Relaxed structures: P6/mmm YCu5(10-10) on Fm-3m TiN(100)

3 cells of YCu5(10-10) on 7 of TiN(100), with [1-21-3] along [01-3]; the film is strained by +4.6% and −0.3% in the plane and −1.8% along its normal. The learned potential PET-MAD placed the film on the substrate, for up to three pairs of terminations. DFT then relaxed up to 6 Å on each side of the interface, with the rest of the substrate held and the rest of the film rigid, and the same atoms of each slab alone.

The interface (45 Cu, 42 N, 42 Ti and 9 Y atoms), relaxed in r2SCAN+rVV10:
138
Lattice="2.9929 5.9858 0 -8.9787 2.9929 0 0 0 38.4" pbc="T T F"
N -8.977 2.993 7.427
N -5.984 2.993 7.427
N -2.991 2.993 7.427
N 0.001 2.993 7.427
N -5.984 5.985 7.427
N -2.991 5.985 7.427
N 0.001 5.985 7.427
Ti -1.496 1.494 7.61
Ti -7.482 4.487 7.61
Ti -4.489 4.487 7.61
Ti -1.496 4.487 7.61
Ti 1.497 4.487 7.61
Ti -4.489 7.48 7.61
Ti -1.496 7.48 7.61
N -1.497 1.495 9.591
Ti -5.988 2.991 9.611
Ti -2.995 2.991 9.611
Ti -0.002 2.991 9.611
N -7.482 4.488 9.591
N -4.49 4.488 9.591
N -1.497 4.488 9.591
N 1.496 4.488 9.591
Ti -5.988 5.984 9.611
Ti -2.995 5.984 9.611
Ti -0.002 5.984 9.611
Ti 2.991 5.984 9.611
N -4.49 7.481 9.591
N -1.497 7.481 9.591
Ti -1.499 1.496 11.691
N -5.986 2.992 11.72
N -2.993 2.992 11.72
N 0 2.992 11.72
Ti -7.485 4.489 11.691
Ti -4.492 4.489 11.691
Ti -1.499 4.489 11.691
Ti 1.494 4.489 11.691
N -5.986 5.984 11.72
N -2.993 5.985 11.72
N 0 5.984 11.72
N 2.992 5.984 11.72
Ti -4.492 7.482 11.691
Ti -1.499 7.482 11.691
N -1.498 1.496 13.789
Ti -8.976 2.993 13.823
Ti -5.988 2.986 13.832
Ti -2.995 2.994 13.83
Ti -0.007 2.992 13.818
N -7.481 4.49 13.802
N -4.491 4.487 13.805
N -1.497 4.489 13.802
N 1.495 4.488 13.802
Ti -5.987 5.984 13.826
Ti -2.992 5.984 13.827
Ti 0.001 5.986 13.829
N -4.491 7.479 13.808
N -1.498 7.479 13.801
Ti -1.489 1.492 15.892
N -5.983 2.991 15.943
N -2.997 2.989 15.932
Ti -7.482 4.487 15.917
Ti -4.487 4.501 15.922
Ti -1.504 4.492 15.919
Ti 1.493 4.486 15.918
Ti -4.487 7.473 15.923
Ti -1.503 7.474 15.909
N -5.982 8.975 15.943
N -0.002 2.992 15.957
N -5.987 5.984 15.962
N -2.993 5.984 15.972
N -0.004 5.984 15.956
Ti 0.009 0.023 17.991
N -1.496 1.492 17.984
Ti -5.947 2.952 17.98
Ti -2.999 2.954 17.955
Ti -0.04 2.978 18.02
N -7.487 4.496 18.002
N -4.488 4.504 18.021
N -1.506 4.483 17.994
N 1.491 4.488 17.963
Ti -5.989 5.976 18.015
Ti 0.011 6.022 18.004
N -4.481 1.503 18.101
Ti -2.996 5.992 18.055
N -4.492 7.467 18.057
Cu -7.052 4.112 19.907
Cu -1.987 4.206 19.94
Cu 1.624 4.69 19.892
Cu -4.519 4.656 20.183
Cu -4.765 7.499 20.176
Cu -4.374 2.132 20.251
Cu -0.11 0.558 20.787
Cu 0.017 3.175 20.777
Cu -0.38 5.735 20.789
Cu -2.068 1.836 20.91
Cu -2.774 6.335 21.067
Cu -6.518 5.855 21.288
Y -6.302 3.064 22.486
Y -2.415 4.031 22.648
Cu -4.636 6.136 22.579
Cu -0.864 7.182 22.597
Cu 0.255 1.985 22.7
Y 1.615 5.095 22.722
Cu -6.716 5.566 23.981
Cu -2.749 6.603 24.043
Cu -1.784 1.607 24.051
Cu -4.016 2.342 24.742
Cu -0.025 3.34 24.742
Cu -8.505 3.839 24.743
Cu -4.514 4.837 24.743
Cu -0.523 5.834 24.743
Cu -5.013 7.33 24.742
Cu -6.261 3.09 25.471
Cu -2.27 4.087 25.471
Cu 1.72 5.085 25.471
Y -1.769 1.595 26.839
Cu -4.266 3.588 26.84
Cu -0.275 4.586 26.84
Y -6.757 5.585 26.839
Y -2.767 6.583 26.839
Cu -5.263 8.576 26.84
Cu -6.262 3.091 28.208
Cu -2.271 4.088 28.208
Cu 1.719 5.086 28.208
Cu -4.018 2.355 28.962
Cu -0.028 3.352 28.962
Cu -8.506 3.823 28.96
Cu -4.515 4.821 28.96
Cu -0.525 5.818 28.96
Cu -5.016 7.343 28.962
Cu -1.774 1.59 29.67
Cu -6.762 5.581 29.67
Cu -2.771 6.579 29.67
Cu 0.22 2.091 31.004
Y -6.263 3.085 30.96
Y -2.273 4.083 30.96
Y 1.718 5.08 30.96
Cu -4.768 6.081 31.004
Cu -0.778 7.079 31.004

The strained slab of P6/mmm YCu5(10-10) alone (45 Cu and 9 Y atoms), relaxed in r2SCAN+rVV10:
54
Lattice="2.9929 5.9858 0 -8.9787 2.9929 0 0 0 25.6" pbc="T T F"
Cu -6.254 3.08 7.297
Cu -2.263 4.079 7.297
Cu 1.727 5.077 7.296
Cu -4.017 2.389 7.948
Cu -0.027 3.386 7.948
Cu -8.49 3.771 7.949
Cu -4.5 4.769 7.948
Cu -0.509 5.767 7.948
Cu -5.015 7.376 7.948
Cu -1.764 1.583 8.418
Cu -6.753 5.573 8.418
Cu -2.762 6.571 8.418
Cu 0.231 2.083 9.956
Y -6.253 3.079 9.954
Y -2.262 4.077 9.954
Y 1.728 5.074 9.954
Cu -4.757 6.073 9.956
Cu -0.766 7.071 9.956
Cu -1.763 1.582 11.36
Cu -6.752 5.573 11.36
Cu -2.761 6.571 11.36
Cu -4.008 2.332 12.064
Cu -0.018 3.329 12.064
Cu -8.497 3.829 12.064
Cu -4.506 4.826 12.064
Cu -0.516 5.824 12.064
Cu -5.006 7.32 12.064
Cu -6.253 3.079 12.793
Cu -2.263 4.077 12.793
Cu 1.728 5.075 12.793
Y -1.762 1.585 14.16
Cu -4.258 3.578 14.161
Cu -0.268 4.575 14.161
Y -6.75 5.575 14.16
Y -2.759 6.573 14.16
Cu -5.256 8.566 14.161
Cu -6.254 3.08 15.529
Cu -2.264 4.078 15.529
Cu 1.727 5.076 15.529
Cu -4.011 2.344 16.283
Cu -0.02 3.342 16.283
Cu -8.498 3.813 16.281
Cu -4.508 4.81 16.281
Cu -0.517 5.808 16.281
Cu -5.008 7.332 16.283
Cu -1.766 1.58 16.992
Cu -6.754 5.571 16.992
Cu -2.764 6.568 16.992
Cu 0.228 2.08 18.325
Y -6.256 3.075 18.282
Y -2.265 4.072 18.282
Y 1.725 5.07 18.282
Cu -4.761 6.071 18.325
Cu -0.77 7.068 18.325

The interface (45 Cu, 42 N, 42 Ti and 9 Y atoms), relaxed in r2SCAN+rVV10:
138
Lattice="2.9929 5.9858 0 -8.9787 2.9929 0 0 0 38.4" pbc="T T F"
N -8.977 2.993 7.186
N -5.984 2.993 7.186
N -2.991 2.993 7.186
N 0.001 2.993 7.186
N -5.984 5.985 7.186
N -2.991 5.985 7.186
N 0.001 5.985 7.186
Ti -1.496 1.494 7.369
Ti -7.482 4.487 7.369
Ti -4.489 4.487 7.369
Ti -1.496 4.487 7.369
Ti 1.497 4.487 7.369
Ti -4.489 7.48 7.369
Ti -1.496 7.48 7.369
N -1.497 1.495 9.35
N -7.482 4.488 9.35
N -4.49 4.488 9.35
N -1.497 4.488 9.35
N 1.496 4.488 9.35
N -4.49 7.481 9.35
N -1.497 7.481 9.35
Ti -5.988 2.991 9.37
Ti -2.995 2.991 9.37
Ti -0.002 2.991 9.37
Ti -5.988 5.984 9.37
Ti -2.995 5.984 9.37
Ti -0.002 5.984 9.37
Ti 2.991 5.984 9.37
Ti -1.499 1.496 11.45
Ti -7.485 4.489 11.45
Ti -4.492 4.489 11.45
Ti -1.499 4.489 11.45
Ti 1.494 4.489 11.45
Ti -4.492 7.482 11.45
Ti -1.499 7.482 11.45
N -5.986 2.992 11.479
N -2.993 2.992 11.479
N 0 2.992 11.479
N -5.986 5.984 11.479
N -2.993 5.985 11.479
N 0 5.984 11.479
N 2.992 5.984 11.479
N -1.496 1.501 13.544
N -1.501 7.476 13.543
Ti -5.984 2.996 13.594
Ti -2.998 2.993 13.597
Ti 0.001 3.001 13.6
N -7.489 4.489 13.557
N -4.494 4.488 13.563
N -1.499 4.488 13.562
N 1.496 4.49 13.563
Ti -5.989 5.985 13.609
Ti -2.998 5.976 13.6
Ti 0 5.984 13.596
Ti 2.987 5.981 13.595
N -4.488 7.481 13.558
Ti -1.506 1.497 15.647
Ti -1.492 7.479 15.646
N -8.973 3.002 15.66
N -5.997 2.981 15.659
N -2.995 2.994 15.691
N 0.004 3.002 15.706
Ti -7.462 4.523 15.656
Ti -4.496 4.476 15.708
Ti -1.499 4.487 15.696
Ti 1.498 4.5 15.708
N -5.989 5.985 15.725
N -3.002 5.974 15.705
N -0.003 5.982 15.69
Ti -4.515 7.446 15.657
Ti -6.048 2.915 17.622
Ti -8.92 3.067 17.624
Ti -3.006 2.935 17.714
Ti -0.02 2.986 17.726
Ti -2.979 5.989 17.724
Ti 0.006 6.04 17.713
N -1.484 1.499 17.774
Ti -5.991 5.985 17.768
N -1.514 7.476 17.774
N -4.537 4.428 17.883
N -7.487 4.497 17.908
N -1.5 4.487 17.917
N 1.537 4.548 17.883
N -4.489 7.471 17.908
Cu -7.867 5.139 20.001
Cu -4.135 6.851 19.987
Cu -3.01 1.493 20.145
Y -4.987 3.852 20.203
Y 1.97 5.133 20.204
Y -1.505 4.486 20.291
Cu -0.944 1.844 21.513
Cu -2.083 7.133 21.506
Cu -5.998 5.987 21.567
Cu -3.18 2.756 22.236
Cu 0.682 3.623 22.239
Cu -7.693 4.196 22.235
Cu -3.703 5.352 22.239
Cu 0.152 6.219 22.238
Cu -4.31 7.772 22.233
Cu -5.475 3.481 22.957
Cu 2.449 5.492 22.959
Cu -1.512 4.484 23.055
Cu -3.52 4.007 24.346
Cu 0.494 4.966 24.346
Y -1.019 1.974 24.376
Cu -7.498 2.99 24.361
Y -6.003 5.982 24.373
Y -2.008 6.998 24.373
Cu -5.503 3.488 25.743
Cu -1.513 4.486 25.743
Cu 2.478 5.483 25.743
Cu -3.258 2.741 26.471
Cu 0.733 3.739 26.471
Cu -7.748 4.237 26.471
Cu -3.757 5.235 26.471
Cu 0.233 6.232 26.471
Cu -4.256 7.729 26.471
Cu -1.014 1.993 27.182
Cu -6.002 5.983 27.182
Cu -2.011 6.981 27.182
Cu -3.01 1.494 28.57
Cu 0.981 2.492 28.57
Y -5.511 3.487 28.582
Y -1.52 4.485 28.582
Y 2.471 5.482 28.582
Cu -4.008 6.482 28.57
Cu -1.016 1.991 30.098
Cu -6.004 5.982 30.098
Cu -2.013 6.979 30.098
Cu -3.266 2.799 30.589
Cu 0.725 3.797 30.589
Cu -7.746 4.176 30.589
Cu -3.755 5.174 30.589
Cu 0.235 6.171 30.589
Cu -4.263 7.787 30.589
Cu -5.507 3.487 31.259
Cu -1.516 4.485 31.259
Cu 2.474 5.483 31.259

The strained slab of P6/mmm YCu5(10-10) alone (45 Cu and 9 Y atoms), relaxed in r2SCAN+rVV10:
54
Lattice="2.9929 5.9858 0 -8.9787 2.9929 0 0 0 25.6" pbc="T T F"
Cu -3.017 1.484 7.242
Cu 0.974 2.482 7.242
Cu -4.014 6.472 7.242
Y -5.514 3.475 7.281
Y -1.523 4.473 7.281
Y 2.467 5.47 7.281
Cu -1.021 1.98 8.607
Cu -6.009 5.971 8.607
Cu -2.018 6.968 8.607
Cu -3.27 2.752 9.287
Cu 0.72 3.75 9.287
Cu -7.751 4.205 9.287
Cu -3.76 5.202 9.287
Cu 0.23 6.2 9.287
Cu -4.268 7.74 9.287
Cu -5.51 3.479 10.036
Cu -1.519 4.477 10.036
Cu 2.471 5.474 10.036
Y -1.022 1.982 11.448
Cu -7.505 2.98 11.427
Cu -3.514 3.978 11.427
Cu 0.476 4.975 11.427
Y -6.011 5.973 11.448
Y -2.02 6.97 11.448
Cu -5.509 3.479 12.809
Cu -1.518 4.477 12.809
Cu 2.472 5.474 12.809
Cu -3.264 2.732 13.538
Cu 0.727 3.729 13.538
Cu -7.754 4.228 13.537
Cu -3.763 5.226 13.537
Cu 0.228 6.223 13.537
Cu -4.261 7.72 13.538
Cu -1.019 1.984 14.248
Cu -6.008 5.974 14.248
Cu -2.017 6.972 14.248
Cu -3.016 1.485 15.636
Cu 0.975 2.483 15.636
Y -5.516 3.478 15.648
Y -1.526 4.476 15.648
Y 2.465 5.473 15.648
Cu -4.013 6.473 15.636
Cu -1.022 1.982 17.165
Cu -6.01 5.973 17.165
Cu -2.019 6.97 17.165
Cu -3.272 2.79 17.655
Cu 0.719 3.788 17.655
Cu -7.752 4.167 17.656
Cu -3.761 5.165 17.656
Cu 0.229 6.162 17.656
Cu -4.269 7.778 17.655
Cu -5.513 3.479 18.325
Cu -1.522 4.476 18.325
Cu 2.469 5.474 18.325
